Relaxed structures: C2/m NbAs2(10-1) on C2/c Y2SiO5(20-1)

2 cells of NbAs2(10-1) on 1 of Y2SiO5(20-1), with [010] along [010]; the film is strained by +2.0% and −1.5% in the plane and +0.0% along its normal. The learned potential PET-MAD placed the film on the substrate, for up to three pairs of terminations. DFT then relaxed up to 6 Å on each side of the interface, with the rest of the substrate held and the rest of the film rigid, and the same atoms of each slab alone.

The interface (32 As, 16 Nb, 60 O, 12 Si and 24 Y atoms), relaxed in r2SCAN+rVV10:
144
Lattice="6.704 0 0 -3.352 8.9375 0 0 0 50.4" pbc="T T F"
O 3.131 0.918 7.655
O 0.349 5.807 8.206
Y -1.746 5.235 8.593
O -1.769 7.508 8.611
O 3.585 3.387 8.688
Si 2.755 1.951 8.807
Y 0.362 7.988 8.782
O 2.525 8.719 9.03
O 1.224 2.347 9.279
O 3.182 6.132 9.625
Si 3.66 7.705 9.602
Y 5.622 1.935 9.674
Y 1.448 4.76 9.761
O 3.427 1.187 10.138
O -0.762 4.146 10.143
O 0.807 6.858 10.759
O -2.512 8.215 11.046
O -0.612 1.834 11.708
Y 1.714 1.258 11.852
O 1.453 3.858 12.032
Si 0.591 7.222 12.312
Y -0.814 4.036 12.378
O 3.839 4.965 12.479
O -0.071 8.68 12.588
O 3.361 2.421 12.935
O -0.438 6.15 12.966
Si 2.741 3.924 13.068
Y -2.503 7.116 13.054
O 1.938 7.293 13.264
Y 5.062 0.92 13.456
O 0.649 0.375 13.664
O -0.982 2.968 14.329
O 2.37 4.363 14.576
O 4.001 6.956 15.241
Y 1.71 6.412 15.449
O 5.29 0.038 15.641
Si -0.611 3.407 15.836
Y 0.849 0.216 15.851
O 2.914 1.182 15.94
O 0.008 4.911 15.97
O 0.438 2.356 16.505
O -0.008 7.564 16.474
Si 3.963 0.131 16.608
Y 2.503 3.322 16.593
O 4.766 3.5 16.803
Y -1.71 6.064 16.995
O 2.703 5.519 17.203
O -2.37 8.112 17.868
O 4.334 0.57 18.115
O 2.703 3.162 18.78
Y 4.994 2.618 18.988
O -1.938 5.182 19.18
Y 2.503 5.36 19.391
Si -2.741 8.551 19.376
O -0.008 1.117 19.509
O 0.438 6.325 19.479
O 0.009 3.771 20.014
O 2.914 7.5 20.044
Si -0.611 5.274 20.147
Y 0.849 8.466 20.132
O -1.414 8.643 20.342
Y 1.71 2.27 20.534
O 4.001 1.725 20.742
O 2.37 4.318 21.407
O -0.982 5.713 21.655
O 0.649 8.306 22.32
Y -1.642 7.761 22.528
O 1.938 1.388 22.72
Y 4.233 1.539 22.893
O -0.393 2.538 22.938
Si 2.788 4.747 22.919
O 3.353 6.271 23.02
O 6.623 0.014 23.433
O 3.888 3.711 23.524
Y -0.748 4.628 23.555
Si 0.598 1.475 23.672
O 1.503 4.793 23.96
Y 1.696 7.425 24.129
O -0.621 6.804 24.242
O 4.069 0.446 24.834
O 0.794 1.866 25.236
O -0.621 4.475 25.776
O 3.51 7.708 25.977
Y 1.534 3.958 26.165
Si 3.692 0.854 26.341
Y -1.062 6.65 26.297
O 3.085 2.379 26.494
O 1.268 6.507 26.472
O 3.525 5.246 26.748
O -0.719 8.742 26.966
O 5.109 1.05 27.113
Si 2.785 6.706 27.074
Y 4.961 3.353 27.187
Y 0.558 0.698 27.255
O 0.326 2.935 27.946
O 3.274 7.431 28.481
As 1.822 5.118 29.279
As -1.433 5.263 29.258
As 1.972 1.383 29.82
As 5.08 1.47 29.97
Nb 0.199 3.266 30.207
Nb 3.542 3.416 30.422
Nb 3.512 6.495 30.761
Nb 0.194 6.351 30.947
As -1.471 8.47 31.345
As 1.812 8.436 31.371
As -1.475 4.644 32.085
As 1.857 4.652 32.087
As 0.192 2.155 32.748
As 3.547 2.159 32.803
As 3.548 7.262 33.383
As 0.182 7.269 33.455
Nb 1.859 0.339 33.92
Nb 5.219 0.34 33.926
Nb 1.868 3.396 34.504
Nb 5.22 3.396 34.504
As 0.192 5.426 35.031
As 3.544 5.426 35.031
As 0.193 1.617 35.678
As 3.545 1.617 35.678
As -1.484 8.048 36.407
As 1.868 8.048 36.407
As -1.486 4.244 37.045
As 1.867 4.244 37.045
Nb 0.194 6.269 37.576
Nb 3.546 6.269 37.576
Nb 0.192 0.395 38.159
Nb 3.544 0.395 38.159
As 1.869 2.415 38.642
As 5.221 2.415 38.642
As -1.483 7.564 39.3
As 1.869 7.564 39.3
As 0.194 5.031 39.955
As 3.546 5.031 39.955
As 0.192 1.213 40.802
As 3.544 1.213 40.802
Nb 1.868 3.298 41.142
Nb 5.22 3.298 41.142
Nb -1.482 6.325 41.661
Nb 1.87 6.325 41.661
As 0.194 8.247 42.322
As 3.546 8.247 42.322
As 0.194 4.539 42.813
As 3.546 4.539 42.813

The slab of C2/c Y2SiO5(20-1) alone (60 O, 12 Si and 24 Y atoms), relaxed in r2SCAN+rVV10:
96
Lattice="6.704 0 0 -3.352 8.9375 0 0 0 34.56" pbc="T T F"
O 3.131 0.918 6.957
O 0.349 5.807 7.508
Y -1.746 5.235 7.895
O -1.769 7.508 7.913
O 3.585 3.387 7.99
Si 2.755 1.951 8.108
Y 0.362 7.988 8.084
O 2.525 8.719 8.332
O 1.224 2.347 8.581
O 3.182 6.132 8.927
Si 3.66 7.705 8.904
Y 5.622 1.935 8.976
Y 1.448 4.76 9.063
O 3.427 1.187 9.44
O -0.762 4.146 9.445
O 0.807 6.858 10.061
O -2.512 8.215 10.347
O -0.612 1.834 11.01
Y 1.714 1.258 11.154
O 1.453 3.858 11.334
Si 0.591 7.222 11.614
Y -0.814 4.036 11.68
O 3.839 4.965 11.781
O -0.071 8.68 11.89
O 3.361 2.421 12.237
O -0.438 6.15 12.267
Si 2.741 3.924 12.37
Y -2.503 7.116 12.355
O 1.938 7.293 12.566
Y 5.062 0.92 12.758
O 0.649 0.375 12.966
O -0.982 2.968 13.631
O 2.37 4.363 13.878
O 4.001 6.956 14.543
Y 1.71 6.412 14.751
O 5.29 0.038 14.943
Si -0.611 3.407 15.138
Y 0.849 0.216 15.153
O 2.914 1.182 15.241
O 0.008 4.911 15.272
O 0.438 2.356 15.807
O -0.008 7.564 15.776
Si 3.963 0.131 15.91
Y 2.503 3.322 15.895
O 4.766 3.5 16.105
Y -1.71 6.064 16.297
O 2.703 5.519 16.505
O -2.37 8.112 17.17
O 4.334 0.57 17.417
O 2.703 3.162 18.082
Y 4.994 2.618 18.29
O -1.938 5.182 18.482
Y 2.503 5.36 18.692
Si -2.741 8.551 18.678
O -0.008 1.117 18.811
O 0.438 6.325 18.781
O 0.009 3.771 19.316
O 2.914 7.5 19.346
Si -0.611 5.274 19.449
Y 0.849 8.466 19.434
O -1.414 8.643 19.644
Y 1.71 2.27 19.836
O 4.001 1.725 20.044
O 2.37 4.318 20.709
O -0.982 5.713 20.957
O 0.649 8.306 21.622
Y -1.642 7.761 21.83
O 1.938 1.388 22.022
Y 4.231 1.532 22.212
O -0.402 2.562 22.187
Si 2.774 4.744 22.22
O 3.368 6.259 22.306
O 6.599 0.025 22.672
O 3.873 3.704 22.806
Si 0.572 1.486 22.923
Y -0.787 4.636 22.881
O 1.484 4.825 23.262
Y 1.717 7.408 23.413
O -0.603 6.84 23.568
O 4.195 0.455 24.235
O 0.735 1.863 24.484
O -0.766 4.529 25.122
O 3.426 7.487 25.117
Y 1.434 3.922 25.504
O 3.162 2.543 25.639
Y -1.081 6.732 25.596
Si 3.649 0.971 25.668
O 1.23 6.326 25.996
O -0.85 8.898 26.229
Y 0.344 0.698 26.467
Si 2.765 6.729 26.456
O 3.605 5.301 26.586
O 4.913 1.17 26.672
Y 4.95 3.435 26.671
O 0.335 2.874 27.056
O 3.133 7.776 27.6

The strained slab of C2/m NbAs2(10-1) alone (32 As and 16 Nb atoms), relaxed in r2SCAN+rVV10:
48
Lattice="6.704 0 0 -3.352 8.9375 0 0 0 26.88" pbc="T T F"
As -1.461 5.201 6.626
As 1.891 5.201 6.626
As 1.893 1.487 7.189
As 5.245 1.487 7.189
Nb 0.21 3.374 7.769
Nb 3.562 3.374 7.769
Nb 0.214 6.399 8.321
Nb 3.566 6.399 8.321
As -1.467 8.479 8.689
As 1.885 8.479 8.689
As -1.464 4.638 9.495
As 1.888 4.638 9.495
As 0.21 2.151 10.173
As 3.562 2.151 10.173
As 0.214 7.262 10.834
As 3.566 7.262 10.834
Nb 1.887 0.334 11.308
Nb 5.239 0.334 11.308
Nb 1.889 3.386 11.902
Nb 5.241 3.386 11.902
As 0.213 5.416 12.43
As 3.565 5.416 12.43
As 0.214 1.607 13.076
As 3.565 1.607 13.076
As -1.464 8.037 13.806
As 1.888 8.037 13.806
As -1.465 4.234 14.444
As 1.887 4.234 14.444
Nb 0.214 6.259 14.975
Nb 3.566 6.259 14.975
Nb 0.212 0.385 15.558
Nb 3.564 0.385 15.558
As 1.889 2.405 16.041
As 5.241 2.405 16.041
As -1.462 7.554 16.699
As 1.89 7.554 16.699
As 0.214 5.021 17.354
As 3.566 5.021 17.354
As 0.212 1.203 18.201
As 3.564 1.203 18.201
Nb 1.889 3.288 18.541
Nb 5.241 3.288 18.541
Nb -1.461 6.315 19.06
Nb 1.891 6.315 19.06
As 0.215 8.236 19.72
As 3.567 8.236 19.72
As 0.214 4.529 20.211
As 3.566 4.529 20.211
